Relaxed structures from a DFT study of an O vacancy near the interface of amorphous ZrO2 on amorphous SiO2

They can include metastable forms and reference structures, such as a clean host or a free molecule. Learned potentials proposed many of the starting structures, and made any amorphous part.

A periodic cell (O149Si35Zr40), relaxed in HSE06:
224
Lattice="11 0 0 0 11 0 0 0 24.5741" pbc="T T T"
O 6.915 3.676 0.077
Zr 7.996 7.37 0.126
Si 7.902 2.377 0.189
Zr 3.264 10.814 0.216
O 1.142 3.295 0.538
O 0.66 8.808 0.514
Zr 4.271 7.64 0.913
O 6.977 1.253 0.955
O 9.223 2.815 1.051
O 1.602 0.33 1.235
Zr 10.554 4.659 1.161
O 6.187 8.033 1.249
O 8.671 5.804 1.412
Zr 10.779 10.47 1.389
O 8.931 8.698 1.462
Zr 7.209 10.083 1.529
O 3.988 0.912 1.837
O 3.368 9.308 1.934
Zr 2.245 2.173 2.032
O 8.962 0.14 2.059
O 0.565 5.936 2.32
O 4.127 3.401 2.51
O 3.393 6.729 2.491
Zr 5.615 1.99 2.731
O 0.107 1.476 2.887
O 7.331 3.034 3.002
O 0.179 9.164 2.994
O 5.819 10.824 2.995
Zr 9.201 1.92 3.127
Zr 7.826 5.031 3.13
O 9.762 4.152 3.208
Zr 1.649 7.711 3.287
O 1.518 3.525 3.384
O 7.508 9.189 3.394
Zr 9.314 8.339 3.496
Zr 3.739 10.499 3.539
O 5.919 5.534 3.606
Zr 3.962 5.102 3.711
O 2.497 1.027 3.808
O 8.306 6.675 4.24
Zr 0.35 5.04 4.328
O 8.184 0.64 4.494
O 10.958 7.206 4.51
O 2.778 8.79 4.535
O 2.18 6.009 4.645
O 5.261 1.701 4.663
Zr 1.111 2.018 4.941
Zr 6.7 10.147 4.959
O 9.96 2.383 5.203
O 3.757 3.844 5.303
O 4.696 10.188 5.298
O 7.518 4.449 5.413
O 9.238 9.097 5.447
O 6.189 8.203 5.55
O 0.24 0.198 5.566
O 4.502 6.273 5.636
Zr 6.584 6.261 5.763
O 1.185 3.858 5.863
O 10.1 5.333 5.912
Zr 9.269 0.41 6.178
Zr 4.175 8.349 6.209
O 2.409 1.333 6.439
Zr 4.359 2.204 6.404
Zr 9.998 7.395 6.355
Zr 8.973 3.715 6.478
Zr 2.708 5.118 6.658
O 7.406 10.663 6.851
O 8.178 6.802 7.108
Zr 1.293 10.693 7.196
O 8.474 1.898 7.3
O 0.409 8.483 7.267
O 2.784 9.441 7.43
O 5.999 2.875 7.516
O 4.847 0.64 7.732
O 3.344 6.913 7.679
O 1.084 5.811 7.848
O 3.573 3.747 7.893
O 5.139 8.838 7.959
O 10.377 10.955 8.024
O 5.997 5.793 8.077
Zr 6.815 1.023 8.317
O 9.204 4.412 8.345
O 0.864 3.074 8.628
Zr 1.715 7.705 8.661
O 1.998 0.343 9.032
Zr 7.962 6.045 9.03
Zr 5.23 4.014 9.121
Zr 3.94 10.444 9.136
Zr 0.04 4.704 9.345
Zr 4.996 7.43 9.329
O 9.92 6.651 9.39
O 7.054 7.66 9.803
O 3.274 8.501 9.8
O 6.183 10.543 9.8
O 8.504 1.142 9.88
Zr 2.011 2.185 9.958
O 6.045 2.265 9.97
O 0.541 9.106 9.969
Zr 10.338 10.856 9.974
O 7.05 4.558 10.144
O 4.164 5.721 10.144
O 1.315 6.377 10.359
O 3.767 3.384 10.713
O 9.2 9.338 10.801
O 0.321 1.348 10.918
Zr 7.916 2.801 10.874
O 9.678 3.813 10.895
Zr 10.546 7.655 11.03
O 1.239 3.895 11.059
Zr 7.166 9.357 11.054
Zr 2.753 5.256 11.448
O 5.241 8.342 11.36
O 3.999 10.615 11.401
Zr 4.582 1.626 11.502
O 8.929 6.663 11.893
Si 4.261 9.268 12.258
O 2.746 1.829 12.406
Zr 10.836 2.854 12.376
O 7.601 10.742 12.447
O 6.469 2.069 12.475
O 8.887 2.08 12.679
O 0.52 7.167 12.718
O 3 8.58 13.006
O 7.265 8.148 13.094
Si 7.629 1.143 13.188
O 3.497 5.83 13.2
Si 8.4 6.992 13.352
O 5.237 9.725 13.518
O 0.74 4.138 13.647
O 0.443 1.465 13.675
Si 2.024 1.327 13.79
O 2.396 10.796 14.028
O 7.746 5.768 14.191
Si 6.198 8.645 14.245
Si 0.113 7.405 14.251
O 9.52 7.723 14.269
Si 2.392 9.252 14.372
O 5.383 7.292 14.55
Si 4.34 6.03 14.562
O 7.527 0.945 14.779
O 5.062 4.594 14.798
O 0.941 8.69 14.759
O 2.683 2.158 15.014
O 9.552 4.119 14.969
Si 0.135 4.554 15.074
O 0.362 6.147 15.228
O 7.084 9.373 15.385
Si 8.24 4.907 15.483
O 3.333 9.047 15.665
Si 7.683 10.806 15.921
O 3.539 6.295 15.962
O 7.124 3.889 16.066
Si 5.506 3.853 16.173
O 4.924 2.35 16.297
Si 3.381 1.877 16.441
O 0.643 3.871 16.429
O 9.212 10.83 16.462
O 8.678 5.919 16.661
O 3.211 0.346 16.853
O 0.33 1.29 17.11
Si 3.38 9.785 17.097
O 6.801 0.169 17.213
O 4.855 4.632 17.446
Si 4.242 6.14 17.426
Si 0.962 2.743 17.53
O 2.571 2.674 17.596
Si 10.003 0.549 17.689
O 5.566 7.043 17.661
O 4.806 9.579 17.766
O 2.348 9.103 18.131
Si 8.927 5.78 18.248
Si 6.151 10.21 18.324
O 9.156 1.705 18.469
O 3.18 6.585 18.555
O 8.972 4.239 18.66
O 10.247 6.578 18.687
O 7.05 8.915 18.705
O 10.327 10.461 18.837
Si 6.493 7.407 18.937
O 0.32 3.119 18.97
O 7.714 6.407 19.056
Si 2.588 7.945 19.247
Si 9.731 2.988 19.294
O 5.89 0.099 19.63
O 1.21 7.615 19.938
Si 10.679 7.224 20.101
O 5.76 7.196 20.348
Si 9.813 10.158 20.348
O 3.559 8.483 20.44
O 9.853 8.558 20.506
O 8.312 10.684 20.612
Si 6.898 0.417 20.841
O 9.487 2.886 20.889
O 7.063 2.008 20.954
O 10.491 6.144 21.296
Si 4.583 7.614 21.354
O 10.768 10.935 21.398
Si 8.163 2.816 21.819
O 3.781 6.324 21.9
O 7.606 4.282 22.176
O 6.201 10.898 22.19
O 5.283 8.469 22.554
Si 0.335 0.38 22.839
O 0.921 1.905 22.77
O 0.964 7.564 22.817
O 5.061 4.272 22.895
Si 10.629 6.596 22.854
O 2.475 4.16 22.955
Si 3.742 5.195 23.077
O 1.629 10.328 23.117
O 8.377 2.034 23.233
Si 6.061 9.715 23.248
O 9.349 7.435 23.305
Si 6.557 4.628 23.372
Si 1.889 2.839 23.692
Si 1.492 8.752 23.742
O 6.696 6.152 23.801
O 10.758 5.378 23.912
O 7.451 9.353 23.987
O 10.371 0.125 24.079
O 3.077 8.691 24.093
O 3.044 1.857 24.279
O 3.799 5.983 24.477
O 5.218 10.256 24.533

A periodic cell (O150Si35Zr40), relaxed in r2SCAN:
225
Lattice="11 0 0 0 11 0 0 0 24.5741" pbc="T T T"
O 7.022 3.705 0.087
Zr 8.043 7.365 0.121
Si 7.985 2.385 0.193
Zr 3.28 10.79 0.208
O 1.234 3.283 0.543
O 0.746 8.728 0.512
O 7.016 1.261 0.912
Zr 4.321 7.604 0.906
O 9.303 2.808 1.076
O 1.596 0.31 1.244
Zr 10.608 4.644 1.161
O 6.243 8.004 1.248
Zr 10.778 10.393 1.329
O 9.02 8.731 1.41
O 8.72 5.839 1.458
Zr 7.237 10.086 1.49
O 3.949 0.889 1.872
O 3.341 9.248 1.936
O 9.007 0.153 2.019
Zr 2.213 2.145 2.106
O 0.618 5.925 2.307
O 4.146 3.371 2.513
O 3.43 6.692 2.489
Zr 5.649 1.962 2.697
O 0.19 1.512 2.945
O 5.808 10.79 2.935
O 7.369 3.027 2.971
O 0.205 9.171 2.997
Zr 9.253 1.916 3.138
O 9.798 4.156 3.24
Zr 7.85 5.008 3.165
Zr 1.667 7.695 3.247
O 7.523 9.144 3.334
O 1.584 3.558 3.445
Zr 9.34 8.309 3.449
Zr 3.704 10.469 3.539
O 5.92 5.505 3.633
Zr 3.932 5.055 3.713
O 2.559 1.054 3.981
O 8.32 6.667 4.325
O 8.173 0.617 4.41
Zr 0.347 5.056 4.369
O 10.92 7.17 4.482
O 5.364 1.688 4.641
O 2.183 6.019 4.648
O 2.72 8.791 4.564
Zr 6.675 10.13 4.894
Zr 1.125 2.027 5.07
O 9.988 2.34 5.217
O 4.673 10.208 5.277
O 3.806 3.851 5.376
O 7.585 4.418 5.425
O 9.246 9.11 5.378
O 6.142 8.189 5.503
O 0.283 0.16 5.659
Zr 6.531 6.227 5.713
O 4.476 6.266 5.668
O 1.203 3.921 5.886
Zr 9.217 0.361 6.132
O 10.131 5.341 6.063
Zr 4.137 8.377 6.239
Zr 9.819 7.341 6.334
Zr 4.42 2.147 6.367
Zr 9.008 3.652 6.577
O 2.373 1.61 6.722
Zr 2.715 5.159 6.678
O 7.311 10.644 6.765
O 8.011 6.79 7.134
O 8.4 1.837 7.249
O 0.475 8.072 7.249
Zr 0.928 10.106 7.201
O 2.861 9.724 7.38
O 5.903 2.907 7.544
O 4.894 0.555 7.643
O 3.135 7.023 7.565
O 9.901 10.39 7.851
O 3.369 3.662 8.023
O 5.104 8.725 8.025
O 0.026 2.965 8.147
O 1.205 5.492 8.125
O 5.781 5.758 8.213
Zr 6.797 0.997 8.306
O 8.804 4.303 8.448
Zr 1.808 2.219 8.714
O 1.088 0.32 8.8
Zr 1.654 7.362 8.962
Zr 7.773 6.003 9.065
Zr 4.001 10.356 9.069
Zr 5.094 3.999 9.234
Zr 10.762 4.581 9.35
O 9.762 6.506 9.363
Zr 4.854 7.349 9.476
O 3.424 1.321 9.7
O 8.402 1.129 9.828
O 3.159 8.537 9.772
O 0.419 8.892 9.79
O 6.079 10.462 9.772
Zr 10.198 10.742 9.836
O 5.954 2.204 9.958
O 3.633 5.818 10.032
O 6.912 7.573 9.963
O 6.86 4.573 10.306
O 1.271 3.498 10.477
O 1.002 6.205 10.655
O 9.05 9.244 10.729
Zr 7.779 2.776 10.896
O 9.608 3.763 10.939
O 0.025 0.968 11.121
O 4.039 3.636 11.063
Zr 10.373 7.621 11.067
Zr 7.046 9.323 11.127
Zr 4.352 1.683 11.501
O 5.082 8.302 11.457
O 3.921 10.606 11.463
Zr 2.516 4.949 11.585
O 8.942 6.596 12.121
Zr 10.845 2.59 12.161
Si 4.17 9.297 12.369
O 6.268 1.955 12.489
O 7.586 10.705 12.453
O 2.683 1.947 12.602
O 8.738 2.069 12.655
O 0.347 7.89 12.746
O 0.895 4.263 13.141
Si 7.507 1.113 13.181
O 3.412 5.813 13.178
O 7.225 8.157 13.182
O 2.943 8.658 13.205
Si 8.375 7.041 13.541
O 5.226 9.773 13.555
O 0.38 1.776 13.913
Si 1.949 1.45 13.965
O 2.13 10.876 14.155
Si 0.059 7.624 14.299
Si 6.126 8.661 14.315
O 7.684 5.865 14.411
O 9.604 4.148 14.475
Si 4.261 6.022 14.531
O 9.452 7.798 14.501
Si 0.206 4.571 14.614
O 5.275 7.318 14.556
Si 2.336 9.355 14.555
O 7.415 0.94 14.774
O 5.05 4.614 14.794
O 0.429 6.15 14.824
O 2.748 2.217 15.131
O 0.969 8.69 15.096
Si 8.376 4.758 15.375
O 6.995 9.386 15.481
O 3.398 9.287 15.779
O 3.421 6.28 15.916
Si 7.599 10.848 15.95
O 7.19 3.806 15.969
O 0.665 3.878 15.998
Si 5.567 3.926 16.175
O 4.902 2.476 16.497
O 9.137 10.906 16.473
Si 3.347 2.025 16.606
O 9.136 5.427 16.627
O 3.064 0.523 17.098
O 0.24 1.445 17.06
O 6.726 0.299 17.222
Si 0.839 2.957 17.31
Si 3.319 9.951 17.25
O 5.036 4.856 17.411
Si 4.162 6.236 17.365
O 2.437 2.929 17.603
O 5.279 7.391 17.588
Si 9.943 0.67 17.667
O 4.696 9.848 18.017
Si 8.893 5.734 18.186
O 2.295 9.107 18.17
O 9.08 1.826 18.447
O 7.574 6.582 18.356
Si 6.118 10.405 18.406
O 3.066 6.523 18.522
O 0.088 3.502 18.648
O 10.149 6.575 18.723
Si 6.402 7.563 18.744
O 6.994 9.075 18.713
O 10.303 10.584 18.814
O 8.648 4.366 19.001
Si 2.554 7.905 19.238
Si 9.63 3.123 19.268
O 5.957 0.305 19.712
O 1.177 7.607 19.957
Si 10.637 7.24 20.1
O 5.862 7.162 20.221
Si 9.84 10.212 20.326
O 3.596 8.396 20.395
O 9.832 8.603 20.46
O 8.366 10.764 20.68
Si 6.973 0.534 20.925
O 9.642 2.881 20.882
O 7.17 2.12 21.035
O 10.452 6.158 21.298
Si 4.692 7.573 21.267
O 10.87 10.924 21.354
Si 8.336 2.878 21.851
O 3.933 6.279 21.873
O 7.793 4.351 22.226
O 6.259 10.995 22.263
O 5.38 8.503 22.427
Si 0.391 0.353 22.814
O 0.962 1.887 22.789
O 1.037 7.502 22.795
O 2.573 4.122 22.939
O 5.179 4.226 22.877
Si 10.667 6.58 22.85
Si 3.853 5.151 23.052
O 1.678 10.29 23.122
Si 6.101 9.725 23.22
O 8.531 2.069 23.256
O 9.431 7.47 23.328
Si 6.662 4.638 23.364
Si 1.971 2.808 23.687
Si 1.565 8.692 23.721
O 6.729 6.175 23.773
O 10.778 5.343 23.894
O 10.392 0.059 24.021
O 3.155 8.641 24.049
O 7.489 9.348 23.965
O 3.12 1.789 24.216
O 3.88 5.934 24.461
O 5.245 10.203 24.537

A periodic cell (O299Si70Zr80, charge +2), relaxed in HSE06:
449
Lattice="11 11 0 -11 11 0 0 0 24.5741" pbc="T T T"
Zr -2.979 18.369 0.143
Si -2.942 13.347 0.226
O -3.934 14.642 0.162
Zr -7.644 10.799 0.253
Zr 3.257 10.753 0.302
Si 7.859 13.345 0.278
O 6.954 14.745 0.279
O 0.71 8.636 0.426
O 1.225 3.276 0.516
O 1.202 14.31 0.617
O 0.765 19.843 0.649
Zr 4.297 7.573 0.9
Zr -6.663 7.621 0.955
O -3.865 12.221 0.991
O 6.923 12.239 1.048
O -1.793 2.779 1.089
Zr -0.354 4.627 1.079
O -2.195 5.787 1.15
O -1.639 13.791 1.115
O -4.746 8.103 1.231
Zr -0.366 15.684 1.2
O 6.191 8.015 1.263
Zr -0.215 10.231 1.282
O -9.295 11.366 1.299
O -1.993 8.678 1.4
O 1.548 11.231 1.361
O -2.273 16.774 1.437
Zr -3.707 10.079 1.529
O -2.091 19.632 1.526
Zr -0.142 21.541 1.5
Zr 7.195 10.036 1.577
O 3.946 11.816 1.941
O -6.888 11.921 1.868
O 3.358 9.214 1.958
O -7.465 9.348 1.953
Zr -8.61 13.201 2.013
O -1.867 11.109 2.087
O 8.943 11.087 2.078
Zr 2.251 13.134 2.116
O 0.575 5.88 2.314
O 0.592 16.991 2.383
O 3.432 6.64 2.497
O 4.153 14.275 2.539
O -6.811 14.397 2.518
O 3.396 17.725 2.521
Zr -3.238 4.895 2.638
Zr -5.282 12.975 2.759
Zr 5.598 12.884 2.869
O 0.045 1.297 2.96
O 0.199 8.979 2.971
O -5.052 10.826 3.032
O -1.313 4.148 3.118
O 5.767 10.747 3.069
O 0.281 12.717 3.057
O -3.544 13.985 3.062
O 7.307 13.961 3.059
Zr -3.08 15.98 3.134
O 0.171 20.175 3.079
Zr -1.84 1.857 3.163
Zr -1.68 12.893 3.156
O 1.427 3.435 3.335
Zr 1.667 7.56 3.307
O -1.149 15.171 3.271
Zr 1.652 18.724 3.327
O -5.12 5.363 3.416
O -3.399 9.123 3.355
O 7.48 9.136 3.446
O 1.775 14.691 3.442
Zr -1.648 8.165 3.48
Zr -1.686 19.337 3.533
Zr 3.677 10.391 3.594
Zr -7.157 10.525 3.572
Zr 4.009 5.069 3.735
Zr 3.822 15.992 3.672
O -5.004 16.446 3.656
O -8.448 12.039 3.805
O -2.809 6.438 3.908
O 2.593 12.034 4.009
Zr 0.263 4.921 4.313
O -2.679 17.634 4.287
Zr 0.363 16.106 4.405
O -8.141 8.814 4.524
O -2.698 11.565 4.488
O 8.142 11.572 4.517
O 2.156 5.888 4.626
O -0.084 7.041 4.559
O 2.752 8.664 4.58
O -0.072 18.218 4.582
O -5.733 12.716 4.659
O 2.174 17.072 4.698
O 5.348 12.622 4.843
Zr 1.081 1.928 4.891
Zr -4.179 10.04 4.96
Zr 6.662 10.093 5.013
Zr 1.158 13.092 5.024
O -1.111 2.346 5.184
O 3.69 3.777 5.282
Zr -4.413 6.161 5.32
O 4.648 10.063 5.335
O -6.189 10.181 5.324
O -0.983 13.392 5.3
O -1.817 8.818 5.417
O 3.819 14.826 5.393
O -4.785 8.153 5.536
O 0.298 11.192 5.53
O -3.366 15.387 5.509
O 4.527 17.256 5.502
O -1.816 20.101 5.507
O 4.523 6.184 5.631
O 6.191 8.138 5.629
O -10.753 11.152 5.608
O -3.819 4.284 5.711
Zr -4.373 17.183 5.693
O 1.116 3.764 5.861
O -1.052 5.178 5.867
O 1.231 14.936 5.875
O -0.838 16.367 6.093
Zr 4.185 8.213 6.239
Zr -6.775 8.311 6.161
Zr 9.247 11.344 6.189
Zr -1.675 11.456 6.191
Zr -1.018 7.207 6.435
O -8.604 12.32 6.444
Zr -6.661 13.186 6.407
Zr -1.075 18.405 6.435
Zr -2.206 3.631 6.482
Zr 4.383 13.188 6.511
Zr 2.64 5.013 6.632
Zr -1.921 14.726 6.644
O 2.313 12.479 6.739
Zr 2.777 16.148 6.683
O -3.497 10.601 6.849
O 7.379 10.586 6.907
O -2.942 6.612 6.963
Zr 1.256 10.527 7.138
O 0.359 8.521 7.187
O -2.571 12.895 7.247
O -2.918 17.698 7.151
Zr -9.671 10.747 7.254
O 8.364 12.825 7.268
O 0.386 19.44 7.287
O 2.78 9.282 7.409
O -8.192 9.472 7.379
O -5.035 13.835 7.542
O 3.331 17.954 7.609
O 0.847 5.863 7.657
O 3.248 6.756 7.688
O 4.784 11.477 7.717
O -6.164 11.626 7.774
O 5.848 13.758 7.838
O 3.59 3.728 7.865
O 1.174 16.771 7.926
O -5.869 8.768 8.013
O -0.572 10.951 7.992
O 10.417 11.009 8.021
O 3.367 14.69 8.004
O 5.054 8.649 8.09
O -5.245 5.684 8.307
Zr -4.148 11.997 8.257
O 0.323 14.119 8.273
O -5.153 16.699 8.277
Zr 6.746 11.906 8.373
O -1.923 4.226 8.477
Zr 1.631 7.682 8.547
O -2.063 15.213 8.644
Zr 1.647 18.648 8.697
O 0.994 3.136 8.924
Zr -3.258 5.976 8.88
O 2.105 11.157 8.918
Zr -6.955 10.221 9.019
Zr 1.941 13.201 9.029
Zr 3.988 10.224 9.098
O -8.772 11.411 9.101
Zr -3.177 17.017 9.101
O -1.294 6.705 9.228
Zr -5.793 14.869 9.195
Zr -0.012 4.754 9.295
Zr 0.013 15.755 9.349
O -1.178 17.589 9.288
Zr -6.142 7.236 9.356
Zr 4.852 7.212 9.485
Zr 5.03 14.856 9.511
O 6.117 10.433 9.732
O -2.435 12.079 9.695
O 8.476 12.064 9.717
O -4.049 7.613 9.78
O 3.124 8.341 9.838
O -7.816 8.45 9.771
O -4.893 10.56 9.817
O 0.373 9.068 9.888
Zr 10.153 10.782 9.944
O 3.775 13.055 9.886
O -4.667 13.218 9.921
O 0.445 20.112 9.89
O 6.882 7.546 9.953
Zr -0.75 10.885 9.963
O 3.859 16.652 10.135
Zr 2.041 2.072 10.215
O -4.012 4.553 10.181
O 1.051 6.432 10.156
O -4.026 15.557 10.305
O 3.925 5.522 10.369
O 6.177 13.218 10.387
Zr -2.88 2.91 10.526
O -7.015 13.506 10.459
O 1.121 17.375 10.451
O 0.486 12.307 10.553
Zr -2.768 13.932 10.643
O 1.532 14.727 10.569
O 9.033 9.246 10.675
O 0.085 1.253 10.932
O -1.121 3.958 10.948
Zr -0.631 7.631 10.89
O -1.922 9.349 10.914
Zr -3.932 9.221 11.027
Zr -0.532 18.652 10.986
Zr 7.051 9.331 11.109
O -1.043 14.899 11.054
O -6.999 10.651 11.281
O 3.962 10.724 11.345
O 1.357 4.133 11.352
O -5.889 8.31 11.358
O 5.078 8.384 11.407
Zr -5.629 12.287 11.541
Zr 2.391 5.779 11.664
O 4.158 14.808 11.692
Zr 2.66 16.182 11.721
Zr 4.408 12.834 11.84
O -2.144 6.594 11.862
O -2.075 17.719 11.992
Zr 0.27 13.666 12.087
Si -6.818 9.327 12.239
O -3.882 10.997 12.194
O -1.68 12.583 12.203
Zr -0.113 2.802 12.284
Si 4.202 9.431 12.291
O 7.565 10.847 12.294
O 1.911 2.009 12.397
O 8.595 13.25 12.444
O -3.985 13.433 12.407
O 0.648 6.962 12.526
O 2.458 12.737 12.656
O 0.452 18.685 12.666
O 2.902 8.836 13.033
O -8.13 8.887 13.048
Si -3.056 12.185 12.964
O -3.714 8.18 13.062
O 7.209 8.233 13.133
Si 7.475 12.204 13.144
O 5.975 12.792 13.075
O -6.662 12.549 13.179
O 1.027 15.381 13.182
Si -2.613 6.965 13.334
O 3.37 17.148 13.323
O 3.353 6.055 13.386
Si -2.609 18.123 13.435
O -5.776 9.711 13.466
O 5.231 9.856 13.508
Si -8.2 12.545 13.675
O 0.301 12.934 13.935
Si 1.741 12.252 14.047
O 0.212 3.101 14.15
Si 0.183 7.077 14.095
O -1.341 7.639 14.092
O 1.438 10.665 14.092
O -8.853 11.122 14.08
Si -4.804 8.671 14.227
Si 0.096 18.666 14.222
O -3.285 5.843 14.278
Si 6.181 8.804 14.304
O -3.259 16.961 14.342
O -1.507 18.891 14.344
Si 2.162 9.281 14.423
Si -8.712 9.568 14.423
O -1.334 15.266 14.432
O -3.083 11.871 14.538
O -5.59 7.338 14.619
Si 0.261 15.668 14.622
Si 4.31 6.204 14.677
O 5.303 7.51 14.68
O 7.912 11.955 14.682
Si 4.216 17.203 14.685
O 0.231 5.635 14.783
O 1.11 8.145 14.839
O -5.871 15.812 14.803
O 0.459 17.25 14.899
O 0.891 19.906 14.87
O -8.264 13.417 15.041
O 4.738 15.683 14.957
O 2.705 12.722 15.226
O -1.821 3.97 15.279
Si -0.224 4.159 15.267
O -3.837 9.412 15.283
Si -2.562 15.872 15.322
O 7.143 9.525 15.385
O 3.182 9.5 15.633
Si -2.982 5.004 15.651
O -7.732 9.383 15.688
Si -3.199 10.837 15.789
Si 7.891 10.911 15.902
O -3.726 14.879 15.876
O 0.713 14.934 15.982
O 3.51 6.37 16.087
Si -5.331 15.025 16.116
O 3.471 17.609 16.077
O -6.023 13.585 16.339
O 6.818 15.146 16.277
Si 5.216 14.988 16.352
O -1.742 10.811 16.489
O 9.403 10.87 16.508
Si -7.572 13.145 16.486
O 4.767 13.445 16.552
O -1.841 16.531 16.603
O 0.368 3.91 16.72
Si 3.263 12.868 16.73
O -2.394 6.019 16.757
O -4.186 11.27 16.983
O -7.695 11.623 16.953
O 0.212 12.492 16.988
Si 3.428 9.924 17.17
Si -7.603 10.045 17.154
O 7.051 11.385 17.194
O 0.481 1.313 17.327
Si 0.798 13.991 17.287
O 4.998 9.914 17.379
O -5.809 15.874 17.427
Si 4.246 6.191 17.526
O 3.04 11.455 17.457
Si 4.147 17.353 17.535
O 2.586 2.954 17.616
O 2.374 13.896 17.591
O 4.55 15.787 17.596
Si 0.981 2.818 17.739
O -5.427 7.107 17.707
O -6.152 9.714 17.719
Si -1.006 11.664 17.663
Si 10.094 11.596 17.797
O 5.251 7.407 17.86
O 2.656 8.921 18.143
Si -4.766 10.345 18.178
Si 6.239 10.444 18.212
Si -2.082 16.755 18.179
Si -2.073 5.87 18.336
O -8.594 9.404 18.26
O -1.923 12.79 18.42
O -3.38 17.631 18.361
O -1.766 1.793 18.51
O -0.715 6.672 18.649
O -3.89 9.034 18.581
O 0.036 14.51 18.621
O 3.139 6.332 18.697
O 7.035 9.118 18.697
O 3.13 17.859 18.668
O -1.987 4.342 18.807
O -0.559 10.633 18.824
O -0.832 17.546 18.795
Si -4.478 7.553 18.935
Si 6.494 7.606 18.864
O -2.389 15.351 18.913
O 10.322 10.497 18.954
O 0.366 3.15 19.202
O -3.262 6.547 19.158
Si -1.421 14.113 19.233
Si 2.732 7.8 19.302
Si -1.25 3.052 19.409
Si 2.524 19.203 19.355
O -4.933 11.277 19.47
O 5.886 11.269 19.546
O 1.293 7.696 19.942
O 1.072 18.894 19.905
Si -0.239 7.293 20.057
Si -0.387 18.299 20.143
O -5.264 7.461 20.331
Si -1.077 10.239 20.311
O 6.097 7.23 20.391
Si 9.75 10.175 20.434
O 3.758 8.314 20.456
O -1.051 8.637 20.452
O -7.553 8.582 20.648
O -2.577 10.753 20.588
O -1.322 19.564 20.554
O 8.281 10.8 20.658
Si -4.01 11.457 20.771
Si 6.829 11.473 20.838
O -1.433 13.882 20.847
O -1.573 2.873 20.988
O -3.864 13.03 21.043
O 6.958 13.061 21.06
O -0.442 6.163 21.211
O -0.425 17.21 21.347
Si 4.83 7.503 21.364
Si -6.432 7.679 21.407
O -0.108 10.967 21.38
O 10.733 10.86 21.525
O 4.071 6.168 21.859
Si -2.713 13.818 21.851
Si 8.103 13.812 21.907
O 3.884 17.295 21.912
O -4.777 10.805 22.023
O 6.121 10.823 22.129
O -3.364 4.294 22.336
O -3.266 15.277 22.256
O 5.389 8.369 22.63
O 1.084 7.525 22.709
O -5.701 8.448 22.654
O 0.995 1.867 22.777
Si -0.255 6.558 22.774
Si 0.406 11.359 22.846
O 2.588 4.097 22.91
Si -10.625 11.358 22.911
O 0.966 12.892 22.857
Si -0.303 17.617 22.91
O 1.031 18.578 22.923
O -5.821 15.131 23.019
O 2.533 15.127 23.008
O 5.098 15.238 23.023
Si 3.879 5.096 23.071
Si 3.783 16.188 23.112
O -1.54 7.402 23.229
Si -4.893 9.748 23.204
O -9.324 10.32 23.197
O 1.698 10.303 23.151
Si 6.075 9.701 23.264
O -2.458 13.038 23.268
O 8.258 12.998 23.316
O -1.59 18.443 23.37
Si -4.427 4.644 23.508
Si -4.332 15.567 23.45
Si 1.978 2.803 23.673
Si 1.583 8.686 23.675
O -0.094 5.345 23.83
Si 1.937 13.826 23.773
Si 1.553 19.762 23.848
O -4.327 6.176 23.906
O -3.484 9.399 23.93
O -4.262 17.097 23.874
O 7.468 9.379 24.031
O -0.595 11.022 24.038
O -0.173 16.383 23.952
O 3.146 8.649 24.088
O -7.853 8.696 24.166
O 10.444 11.168 24.189
O -7.871 12.85 24.315
O 3.837 5.931 24.448
O 3.039 12.812 24.413
O 5.213 10.259 24.536
O -5.689 10.386 24.469
O 3.806 16.99 24.505
Zr -2.928 7.44 24.565
